Relaxed structures: F-43m ZnTe(110) on I-42m Cu2ZnGeSe4(101)

4 cells of ZnTe(110) on 3 of Cu2ZnGeSe4(101), with [1-11] along [1-3-1]; the film is strained by +2.3% and −3.1% in the plane and −0.2% along its normal. The learned potential PET-MAD placed the film on the substrate, for up to three pairs of terminations. DFT then relaxed up to 6 Å on each side of the interface, with the rest of the substrate held and the rest of the film rigid, and the same atoms of each slab alone.

The strained slab of F-43m ZnTe(110) alone (36 Te and 36 Zn atoms), relaxed in r2SCAN+rVV10:
72
Lattice="8.3422 6.2238 0 -8.3422 6.2238 0 0 0 30.72" pbc="T T F"
Te -6.51 5.173 6.591
Te -2.34 5.174 6.592
Te 1.831 5.173 6.591
Te 6.003 5.173 6.591
Zn -0.255 0.221 7.344
Zn -4.427 6.446 7.344
Zn -0.256 6.445 7.344
Zn 3.916 6.444 7.344
Zn -2.335 3.824 8.843
Zn 1.835 3.824 8.843
Zn -2.336 10.048 8.842
Zn 1.836 10.047 8.842
Te -0.251 2.226 8.957
Te -4.423 8.452 8.957
Te -0.251 8.452 8.956
Te 3.921 8.452 8.956
Zn -0.249 0.68 11.096
Te -6.506 5.314 11.05
Te -2.334 5.314 11.051
Te 1.837 5.314 11.051
Te 6.007 5.314 11.05
Zn -4.419 6.905 11.096
Zn -0.248 6.905 11.095
Zn 3.923 6.905 11.095
Te -0.249 2.222 13.211
Zn -2.335 3.807 13.211
Zn 1.836 3.807 13.211
Te -4.42 8.446 13.211
Te -0.249 8.446 13.211
Te 3.922 8.446 13.211
Zn -2.335 10.031 13.211
Zn 1.836 10.031 13.211
Zn -0.249 0.695 15.358
Te -6.506 5.334 15.358
Te -2.335 5.334 15.358
Te 1.836 5.334 15.358
Te 6.008 5.334 15.358
Zn -4.42 6.919 15.358
Zn -0.249 6.919 15.358
Zn 3.922 6.919 15.358
Te -0.249 2.222 17.505
Zn -2.335 3.807 17.505
Zn 1.836 3.807 17.505
Te -4.42 8.446 17.505
Te -0.249 8.446 17.505
Te 3.922 8.446 17.505
Zn -2.335 10.031 17.505
Zn 1.836 10.031 17.505
Zn -0.248 0.678 19.619
Zn -4.419 6.902 19.619
Zn -0.248 6.902 19.619
Zn 3.923 6.902 19.619
Te -6.506 5.31 19.672
Te -2.335 5.31 19.672
Te 1.836 5.31 19.672
Te 6.008 5.31 19.672
Te -0.25 2.224 21.763
Te -4.422 8.448 21.763
Te -0.25 8.448 21.763
Te 3.921 8.448 21.763
Zn -2.335 3.82 21.876
Zn 1.836 3.82 21.876
Zn -2.335 10.043 21.876
Zn 1.836 10.043 21.876
Zn -0.256 0.214 23.374
Zn -4.427 6.438 23.374
Zn -0.256 6.438 23.374
Zn 3.915 6.438 23.374
Te -6.512 5.167 24.129
Te -2.341 5.167 24.129
Te 1.83 5.167 24.129
Te 6.002 5.167 24.129

The interface (30 Cu, 15 Ge, 60 Se, 36 Te and 51 Zn atoms), relaxed in r2SCAN+rVV10:
192
Lattice="8.3422 6.2238 0 -8.3422 6.2238 0 0 0 57.6" pbc="T T F"
Se -1.177 4.56 7.262
Se 4.385 4.56 7.262
Se 1.604 10.784 7.262
Cu -2.6 3.06 8.084
Cu 2.961 3.06 8.084
Cu 0.181 9.284 8.084
Zn -7.917 5.93 8.734
Zn -2.355 5.93 8.734
Zn 3.206 5.93 8.734
Se 1.289 1.983 9.147
Se -1.492 8.207 9.147
Se 4.07 8.207 9.147
Cu -0.365 3.893 9.411
Cu 5.196 3.893 9.411
Cu 2.415 10.116 9.411
Se -4.298 5.602 10.215
Se 1.263 5.602 10.215
Se 6.825 5.602 10.215
Ge -5.549 7.555 10.897
Ge 0.012 7.555 10.897
Ge 5.574 7.555 10.897
Se -1.42 3.213 11.467
Se 4.142 3.213 11.467
Se 1.361 9.437 11.467
Cu -2.848 5.056 12.038
Cu 2.713 5.056 12.038
Cu -0.067 11.279 12.038
Se -6.925 6.811 12.723
Se -1.363 6.811 12.723
Se 4.198 6.811 12.723
Zn 0 2.508 13.348
Zn -2.781 8.732 13.348
Zn 2.781 8.732 13.348
Se -4.144 4.429 13.973
Se 1.417 4.429 13.973
Se -1.363 10.653 13.973
Cu -5.561 6.241 14.592
Cu 0 6.241 14.592
Cu 5.561 6.241 14.592
Se -1.417 1.854 15.259
Se -4.198 8.078 15.259
Se 1.363 8.078 15.259
Ge -2.781 3.751 15.836
Ge 2.781 3.751 15.836
Ge 0 9.975 15.836
Se -6.979 5.648 16.413
Se -1.417 5.648 16.413
Se 4.144 5.648 16.413
Cu 0 1.26 17.08
Cu -2.781 7.484 17.08
Cu 2.781 7.484 17.08
Se 1.417 3.072 17.699
Se -1.364 9.296 17.699
Se 4.198 9.296 17.699
Zn -5.561 4.993 18.324
Zn 0 4.993 18.324
Zn 5.561 4.993 18.324
Se -4.144 6.914 18.949
Se 1.417 6.914 18.949
Se 6.979 6.914 18.949
Cu -2.781 2.502 19.568
Cu 2.781 2.502 19.568
Cu 0 8.726 19.568
Se -1.417 4.339 20.235
Se 4.144 4.339 20.235
Se 1.364 10.562 20.235
Ge 0 0.012 20.812
Ge -2.781 6.235 20.812
Ge 2.781 6.236 20.812
Se 1.363 1.909 21.388
Se -1.417 8.132 21.388
Se 4.144 8.132 21.388
Cu 0 3.745 22.055
Cu -2.781 9.969 22.055
Cu 2.781 9.969 22.055
Se -4.144 5.557 22.675
Se 1.417 5.557 22.675
Se 6.979 5.557 22.675
Zn -5.562 7.478 23.299
Zn 0 7.478 23.299
Zn 5.561 7.478 23.299
Se -1.363 3.175 23.924
Se 4.198 3.175 23.924
Se 1.417 9.399 23.924
Cu -2.781 4.987 24.543
Cu 2.781 4.987 24.543
Cu 0 11.211 24.543
Se -6.979 6.824 25.21
Se -1.417 6.823 25.21
Se 4.144 6.824 25.21
Ge 0 2.497 25.787
Ge -2.781 8.72 25.787
Ge 2.781 8.72 25.787
Se -4.232 4.431 26.332
Se 1.339 4.404 26.37
Se -1.425 10.63 26.352
Cu 5.554 6.232 27.028
Cu -5.707 6.145 27.144
Cu -0.023 6.247 27.066
Se -1.327 1.795 27.644
Se -4.192 7.977 27.593
Se 1.387 8.093 27.629
Zn -2.606 3.831 28.074
Zn 2.782 3.667 28.233
Zn -0.07 9.984 28.313
Se 4.084 5.662 28.811
Se -1.358 5.745 28.98
Se -6.976 5.618 29.095
Cu 2.84 7.6 29.43
Cu -2.889 7.549 29.517
Cu -0.109 1.207 29.644
Se -4.014 3.155 29.925
Se 1.321 3.077 30.144
Se -1.535 9.362 30.156
Ge 5.449 5.035 30.658
Ge -5.344 4.941 30.843
Ge 0.105 5.105 30.832
Se 1.502 6.943 31.279
Se -4.183 6.918 31.407
Se 6.728 6.892 31.4
Zn -2.858 2.657 32.101
Zn 2.391 2.19 32.258
Te 3.878 4.321 32.831
Te -0.729 3.976 33.012
Te 3.337 9.934 33.243
Te -0.339 10.333 33.195
Zn 1.196 8.313 33.274
Zn -2.479 9.094 33.638
Te -6.748 7.377 34.812
Te 5.785 7.328 35.05
Zn -0.642 5.492 35.197
Zn -4.885 5.607 35.158
Zn 3.825 5.694 35.237
Te -2.688 7.098 35.224
Zn -0.484 11.95 35.195
Te 1.52 6.928 35.383
Zn 1.579 2.438 37.186
Zn -2.66 2.414 37.275
Te -0.56 3.978 37.33
Te 3.669 4.037 37.28
Te -4.731 4.058 37.293
Zn -2.586 8.698 37.326
Zn 1.517 8.711 37.33
Te -0.525 10.328 37.305
Zn -4.706 5.577 39.441
Zn -0.535 5.577 39.441
Zn 3.636 5.577 39.441
Te -6.791 7.162 39.441
Te -2.62 7.162 39.441
Te 1.551 7.162 39.441
Te 5.722 7.162 39.441
Zn -0.535 11.8 39.441
Zn -2.62 2.465 41.588
Zn 1.551 2.465 41.588
Te -4.706 4.05 41.588
Te -0.535 4.05 41.588
Te 3.637 4.05 41.588
Zn -2.62 8.689 41.588
Zn 1.551 8.689 41.588
Te -0.535 10.274 41.588
Zn -4.706 5.577 43.735
Zn -0.535 5.577 43.735
Zn 3.636 5.577 43.735
Te -6.791 7.162 43.735
Te -2.62 7.162 43.735
Te 1.551 7.162 43.735
Te 5.722 7.162 43.735
Zn -0.535 11.8 43.735
Zn -2.619 2.482 45.85
Zn 1.552 2.482 45.85
Zn -2.619 8.706 45.85
Zn 1.552 8.706 45.85
Te -4.706 4.074 45.902
Te -0.535 4.074 45.902
Te 3.636 4.074 45.902
Te -0.535 10.297 45.902
Te -6.792 7.16 47.993
Te -2.621 7.16 47.993
Te 1.55 7.16 47.993
Te 5.721 7.16 47.993
Zn -4.707 5.564 48.107
Zn -0.535 5.564 48.107
Zn 3.636 5.564 48.107
Zn -0.535 11.788 48.107
Zn -2.627 2.946 49.605
Zn 1.544 2.946 49.605
Zn -2.627 9.17 49.605
Zn 1.544 9.17 49.605
Te -4.712 4.217 50.359
Te -0.54 4.217 50.359
Te 3.631 4.217 50.359
Te -0.54 10.441 50.359
